Relaxed surfaces of AlPSiN4 (P21/m)

Miller indices refer to the conventional cell with roughly a = 7.6 Å, b = 2.9 Å, c = 7.8 Å, beta = 121.0°. A slab's termination, or an adsorbate's site, needn't be the most stable one. Unless it was free, the lattice is the bulk crystal's, which may come from another functional.

A (10-1) slab (4 Al, 16 N, 4 P and 4 Si atoms), relaxed in r2SCAN:
28
Lattice="2.8979 0 0 0 7.7431 0 0 0 25.7626" pbc="T T F"
N 0.724 0.025 7.404
Al 2.173 4.168 7.524
N 0.724 5.132 7.526
N 2.173 2.416 7.604
Si 0.724 1.561 7.997
P 0.724 6.55 8.33
N 2.173 6.447 9.313
N 0.724 1.545 9.81
P 2.173 1.56 10.771
Si 2.173 6.341 11.087
N 0.724 5.544 11.512
N 2.173 2.892 11.622
N 2.173 0.236 11.695
Al 0.724 3.825 12.201
Al 2.173 0.478 13.561
N 0.724 1.411 14.141
N 0.724 4.067 14.068
N 2.173 6.502 14.251
Si 0.724 5.705 14.675
P 0.724 2.743 14.992
N 2.173 2.758 15.953
N 0.724 5.599 16.449
P 2.173 5.496 17.433
Si 2.173 2.742 17.765
Al 0.724 0.135 18.238
N 0.724 1.887 18.159
N 2.173 6.913 18.237
N 2.173 4.277 18.359
